Relaxed structures: Fm-3m Ag(110) on Pnma MoO3(100)

6 cells of Ag(110) on 5 of MoO3(100), with [001] along [02-1]; the film is strained by +3.5% and −1.7% in the plane and −0.5% along its normal. The learned potential PET-MAD placed the film on the substrate, for up to three pairs of terminations. DFT then relaxed up to 6 Å on each side of the interface, with the rest of the substrate held and the rest of the film rigid, and the same atoms of each slab alone.

The strained slab of Fm-3m Ag(110) alone (Ag48), relaxed in r2SCAN+rVV10:
48
Lattice="-7.3737 3.9015 0 -3.6869 -7.8029 0 0 0 23.04" pbc="T T F"
Ag -5.11 -6.556 6.592
Ag -8.793 -4.61 6.592
Ag -3.88 -3.955 6.592
Ag -7.566 -2.008 6.592
Ag -2.652 -1.354 6.592
Ag -6.336 0.592 6.593
Ag -6.337 -4.284 7.888
Ag -10.024 -2.333 7.885
Ag -5.108 -1.683 7.888
Ag -8.795 0.268 7.885
Ag -3.879 0.918 7.889
Ag -7.566 2.869 7.884
Ag -5.108 -6.566 9.376
Ag -8.796 -4.611 9.375
Ag -3.879 -3.965 9.376
Ag -7.567 -2.011 9.376
Ag -2.65 -1.364 9.376
Ag -6.338 0.591 9.376
Ag -6.338 -4.292 10.784
Ag -10.025 -2.341 10.784
Ag -5.109 -1.691 10.784
Ag -8.796 0.26 10.784
Ag -3.88 0.91 10.784
Ag -7.567 2.861 10.784
Ag -5.109 -6.57 12.241
Ag -8.796 -4.619 12.241
Ag -3.88 -3.969 12.241
Ag -7.567 -2.018 12.241
Ag -2.651 -1.368 12.241
Ag -6.338 0.583 12.241
Ag -6.338 -4.29 13.649
Ag -10.025 -2.34 13.649
Ag -5.109 -1.69 13.649
Ag -8.796 0.261 13.649
Ag -3.88 0.911 13.649
Ag -7.567 2.862 13.649
Ag -5.111 -6.57 15.147
Ag -8.797 -4.619 15.147
Ag -3.882 -3.969 15.147
Ag -7.568 -2.018 15.147
Ag -2.653 -1.368 15.147
Ag -6.339 0.583 15.147
Ag -6.341 -4.293 16.444
Ag -10.028 -2.342 16.444
Ag -5.112 -1.692 16.444
Ag -8.799 0.259 16.444
Ag -3.883 0.909 16.444
Ag -7.57 2.86 16.444
